Relaxed structures from a DFT study of CH3CC adsorbed on Co(0001)

They can include metastable forms and reference structures, such as a clean host or a free molecule. Learned potentials proposed many of the starting structures, and made any amorphous part.

A slab (C3Co64H3, net moment 103 μB), relaxed in rev-vdW-DF2 with the first 32 atoms held:
70
Lattice="9.913 0 0 -4.9565 8.5849 0 0 0 22.5" pbc="T T F"
Co 0 1.431 6
Co 2.478 1.431 6
Co 4.957 1.431 6
Co 7.435 1.431 6
Co -1.239 3.577 6
Co 1.239 3.577 6
Co 3.717 3.577 6
Co 6.196 3.577 6
Co -2.478 5.723 6
Co 0 5.723 6
Co 2.478 5.723 6
Co 4.957 5.723 6
Co -3.717 7.87 6
Co -1.239 7.87 6
Co 1.239 7.87 6
Co 3.717 7.87 6
Co 1.239 0.715 8.001
Co 3.717 0.715 8.001
Co 6.196 0.715 8.001
Co 8.674 0.715 8.001
Co 0 2.862 8.001
Co 2.478 2.862 8.001
Co 4.957 2.862 8.001
Co 7.435 2.862 8.001
Co -1.239 5.008 8.001
Co 1.239 5.008 8.001
Co 3.717 5.008 8.001
Co 6.196 5.008 8.001
Co -2.478 7.154 8.001
Co 0 7.154 8.001
Co 2.478 7.154 8.001
Co 4.957 7.154 8.001
Co 0.003 1.435 10.042
Co 2.482 1.429 10.036
Co 4.964 1.428 10.031
Co 7.446 1.419 10.026
Co -1.229 3.571 10.04
Co 1.237 3.573 10.042
Co 3.72 3.572 10.034
Co 0.016 5.719 10.026
Co 2.491 5.719 10.04
Co -3.712 7.87 10.034
Co -1.233 7.865 10.031
Co 1.246 7.865 10.032
Co 3.727 7.861 10.04
Co 6.203 3.58 10.051
Co -2.477 5.715 10.052
Co 4.971 5.715 10.051
Co 1.236 0.721 11.975
Co 3.716 0.716 11.974
Co 6.19 0.705 11.966
Co 8.679 0.687 11.976
Co 7.354 2.8 12.004
Co 2.472 2.861 11.975
Co 4.925 2.851 11.974
Co 1.266 5.018 11.976
Co 3.734 5.001 11.979
Co -1.226 5.109 12.005
Co 4.971 7.143 11.979
Co -2.484 7.187 11.974
Co 0.006 7.164 11.967
Co 2.484 7.151 11.978
Co 0.034 2.842 12.065
Co 6.232 4.987 12.07
C -1.225 3.568 13.179
C -2.369 4.229 13.531
H 6.034 5.133 14.814
C 6.968 4.56 14.882
H 6.762 3.628 15.432
H -2.216 5.152 15.457

A slab (C3Co64H3, net moment 103.2 μB), relaxed in rev-vdW-DF2 with the first 32 atoms held:
70
Lattice="9.913 0 0 -4.9565 8.5849 0 0 0 22.5" pbc="T T F"
Co 0 1.431 6
Co 2.478 1.431 6
Co 4.957 1.431 6
Co 7.435 1.431 6
Co -1.239 3.577 6
Co 1.239 3.577 6
Co 3.717 3.577 6
Co 6.196 3.577 6
Co -2.478 5.723 6
Co 0 5.723 6
Co 2.478 5.723 6
Co 4.957 5.723 6
Co -3.717 7.87 6
Co -1.239 7.87 6
Co 1.239 7.87 6
Co 3.717 7.87 6
Co 1.239 0.715 8.001
Co 3.717 0.715 8.001
Co 6.196 0.715 8.001
Co 8.674 0.715 8.001
Co 0 2.862 8.001
Co 2.478 2.862 8.001
Co 4.957 2.862 8.001
Co 7.435 2.862 8.001
Co -1.239 5.008 8.001
Co 1.239 5.008 8.001
Co 3.717 5.008 8.001
Co 6.196 5.008 8.001
Co -2.478 7.154 8.001
Co 0 7.154 8.001
Co 2.478 7.154 8.001
Co 4.957 7.154 8.001
Co 0.012 1.421 10.05
Co 4.964 1.435 10.036
Co 7.441 1.434 10.037
Co -1.23 3.571 10.035
Co 1.246 3.572 10.037
Co 3.723 3.571 10.034
Co 6.204 3.58 10.027
Co 0.008 5.721 10.031
Co 2.485 5.72 10.032
Co -3.711 7.866 10.05
Co -1.226 7.873 10.021
Co 1.246 7.869 10.035
Co 3.718 7.873 10.022
Co 2.478 1.42 10.05
Co -2.476 5.717 10.056
Co 4.969 5.718 10.055
Co 3.747 0.738 11.97
Co 6.201 0.72 11.978
Co 8.655 0.737 11.971
Co 0.011 2.852 11.974
Co 2.479 2.851 11.972
Co 4.961 2.878 11.973
Co 7.442 2.874 11.977
Co -1.213 4.996 11.98
Co 1.244 5.003 11.972
Co 3.701 4.995 11.979
Co -2.383 7.188 12.019
Co 0.015 7.153 11.967
Co 2.475 7.154 11.967
Co 4.87 7.181 12.02
Co 1.242 0.69 12.056
Co 6.2 4.988 12.074
C 6.206 6.402 13.233
C -3.708 7.728 13.541
H 1.225 0.968 14.73
C -3.706 8.461 14.854
H -4.585 8.16 15.445
H -2.795 8.201 15.417
